Relaxed point defects in WSi2 (C2/m)

Each is one defect in a periodic cell, named by the atoms that it adds and removes. Nearby atoms may have rearranged, and its site needn't be the most stable one. Unless it was free, the lattice is the bulk crystal's, which may come from another functional.

As in place of one W atom (AsSi70W34), relaxed in PBEsol:
105
Lattice="11.3377 0 -3.908 20.3702 0 3.9612 18.1592 -11.2571 -11.7507" pbc="T T T"
Si 27.239 -11.254 -14.346
Si 24.943 -11.248 -13.058
Si 38.532 -11.247 -13.038
Si 26.094 -8.985 -12.389
Si 30.627 -8.997 -12.363
W 22.688 -11.25 -11.74
W 27.225 -11.241 -11.743
W 40.802 -11.241 -11.705
W 45.338 -11.25 -11.708
Si 19.341 -9.102 -11.063
Si 23.804 -8.99 -11.09
Si 28.337 -8.986 -11.077
Si 32.87 -8.998 -11.071
Si 24.962 -11.25 -10.425
Si 29.494 -11.247 -10.411
Si 43.083 -11.248 -10.39
W 17.007 -8.989 -9.785
W 21.553 -9.004 -9.776
W 26.079 -8.988 -9.777
W 30.609 -8.988 -9.763
W 35.136 -9.004 -9.764
W 39.681 -8.989 -9.755
Si 40.788 -11.254 -9.102
Si 31.726 -11.25 -9.115
Si 18.177 -6.734 -9.119
Si 22.686 -6.733 -9.135
Si 27.223 -6.729 -9.116
Si 37.348 -9.102 -8.477
Si 23.818 -8.998 -8.47
Si 28.352 -8.986 -8.463
Si 32.884 -8.99 -8.451
Si 41.942 -8.981 -8.438
As 38.529 -7.088 -7.79
W 15.867 -6.736 -7.815
W 20.416 -6.744 -7.802
W 24.935 -6.744 -7.83
W 29.484 -6.736 -7.817
W 33.989 -6.734 -7.792
W 18.141 -4.489 -7.805
Si 26.062 -8.997 -7.177
Si 30.594 -8.985 -7.151
Si 35.117 -8.981 -7.141
Si 13.593 -6.729 -6.516
Si 18.128 -6.729 -6.516
Si 22.665 -6.733 -6.497
Si 27.174 -6.734 -6.513
Si 31.728 -6.73 -6.499
Si 15.862 -4.506 -6.505
Si 20.389 -4.504 -6.504
Si 24.916 -4.498 -6.499
Si 36.186 -6.706 -6.421
Si 40.752 -6.691 -6.432
W 32.861 -8.989 -5.835
Si 20.421 -6.729 -5.208
Si 24.969 -6.691 -5.239
Si 29.535 -6.706 -5.25
Si 33.993 -6.73 -5.172
Si 27.193 -4.607 -5.164
Si 9.097 -4.498 -5.225
Si 13.624 -4.504 -5.22
Si 18.151 -4.506 -5.219
Si 22.68 -4.513 -5.214
Si 31.751 -4.506 -5.201
Si 10.22 -2.269 -4.56
Si 14.748 -2.254 -4.554
Si 23.798 -2.263 -4.525
Si 19.276 -2.248 -4.548
W 31.732 -6.734 -3.879
W 11.338 -4.503 -3.908
W 15.872 -4.489 -3.92
W 20.4 -4.494 -3.897
W 24.908 -4.498 -3.898
W 29.476 -4.498 -3.865
W 33.983 -4.494 -3.866
W 11.338 -0.01 -3.908
Si 7.927 -2.254 -3.263
Si 12.455 -2.269 -3.256
Si 16.983 -2.252 -3.246
Si 26.049 -2.28 -3.226
Si 21.517 -2.25 -3.24
Si 27.191 -4.607 -2.599
Si 18.105 -4.487 -2.585
Si 22.633 -4.506 -2.562
Si 13.629 -0.034 -2.574
Si 31.704 -4.513 -2.549
W 5.669 -2.244 -1.954
W 10.196 -2.256 -1.947
W 14.727 -2.278 -1.934
W 19.263 -2.251 -1.943
W 23.783 -2.251 -1.912
W 28.319 -2.278 -1.921
W 32.849 -2.256 -1.908
Si 24.94 -4.487 -1.27
Si 11.318 -0.007 -1.292
Si 15.849 0 -1.286
Si 16.997 -2.28 -0.629
Si 26.063 -2.252 -0.609
Si 21.529 -2.25 -0.615
W 13.591 -0.007 0.027
W 18.117 -0.007 0.026
Si 19.248 -2.263 0.67
Si 23.769 -2.248 0.693
Si 15.859 0 1.339
Si 20.39 -0.007 1.346
Si 18.079 -0.034 2.627

As in place of one Si atom (AsSi69W35), relaxed in PBEsol:
105
Lattice="11.3377 0 -3.908 20.3702 0 3.9612 18.1592 -11.2571 -11.7507" pbc="T T T"
Si 26.096 -8.994 -12.387
Si 23.809 -8.995 -11.092
Si 28.334 -8.987 -11.077
Si 32.873 -8.997 -11.074
W 17.02 -8.987 -9.79
W 21.547 -8.991 -9.782
W 26.079 -8.991 -9.774
W 30.609 -8.99 -9.769
W 35.14 -8.988 -9.759
W 39.668 -8.992 -9.751
Si 18.163 -6.733 -9.142
Si 22.698 -6.739 -9.133
Si 27.225 -6.74 -9.125
Si 23.821 -8.994 -8.465
Si 28.349 -8.994 -8.455
Si 19.308 -8.947 -8.463
Si 32.879 -8.994 -8.449
Si 37.41 -8.994 -8.444
Si 41.941 -8.993 -8.436
W 15.88 -6.746 -7.828
W 20.415 -6.737 -7.818
W 24.94 -6.746 -7.813
W 29.47 -6.746 -7.805
W 33.997 -6.745 -7.797
W 18.143 -4.512 -7.823
W 22.675 -4.51 -7.814
Si 26.06 -8.995 -7.161
Si 30.59 -8.995 -7.152
Si 35.117 -8.989 -7.148
Si 39.654 -8.988 -7.144
Si 13.595 -6.741 -6.515
Si 18.123 -6.738 -6.506
Si 22.655 -6.741 -6.501
Si 27.184 -6.742 -6.492
Si 31.713 -6.74 -6.485
Si 36.238 -6.738 -6.476
Si 40.775 -6.737 -6.47
Si 15.859 -4.517 -6.511
Si 20.384 -4.519 -6.502
Si 24.921 -4.52 -6.497
Si 29.449 -4.517 -6.489
W 17.007 -2.268 -5.862
W 32.861 -8.989 -5.836
Si 20.418 -6.74 -5.207
Si 24.949 -6.744 -5.203
Si 29.477 -6.74 -5.194
Si 34.005 -6.741 -5.185
Si 9.095 -4.514 -5.23
Si 13.623 -4.518 -5.221
Si 18.151 -4.516 -5.211
Si 22.679 -4.524 -5.207
Si 27.214 -4.518 -5.198
Si 31.741 -4.517 -5.19
Si 36.272 -4.517 -5.181
Si 10.218 -2.263 -4.562
Si 14.75 -2.264 -4.554
Si 19.274 -2.263 -4.544
Si 23.824 -2.31 -4.528
W 27.191 -6.747 -3.88
W 31.72 -6.745 -3.873
W 15.866 -4.512 -3.899
W 20.396 -4.511 -3.894
W 24.931 -4.52 -3.884
W 29.457 -4.511 -3.879
W 33.986 -4.511 -3.871
Si 7.925 -2.268 -3.266
Si 12.463 -2.269 -3.263
Si 16.988 -2.263 -3.249
Si 21.512 -2.27 -3.235
Si 26.051 -2.26 -3.231
Si 30.576 -2.262 -3.226
Si 22.64 -4.52 -2.571
Si 27.171 -4.516 -2.566
Si 31.701 -4.515 -2.557
Si 9.035 0 -2.623
Si 13.656 0 -2.617
Si 18.138 0 -2.578
W 10.199 -2.27 -1.947
W 14.726 -2.266 -1.939
W 19.257 -2.266 -1.932
W 23.787 -2.267 -1.927
W 28.319 -2.269 -1.917
W 32.846 -2.265 -1.908
Si 6.781 0 -1.306
As 11.317 0 -1.296
Si 15.846 0 -1.286
Si 20.367 0 -1.28
Si 16.999 -2.263 -0.622
Si 21.528 -2.263 -0.612
Si 26.057 -2.263 -0.607
W 0.002 0 0
W 4.535 0 0.005
W 9.058 0 0.016
W 13.598 0 0.028
W 18.118 0 0.028
W 22.648 0 0.044
W 27.174 0 0.042
Si 23.769 -2.262 0.691
Si 15.863 0 1.343
Si 20.393 0 1.347
Si 11.328 0 1.391
Si 24.924 0 1.359
Si 13.57 0 2.631
Si 18.096 0 2.632
Si 22.625 0 2.645
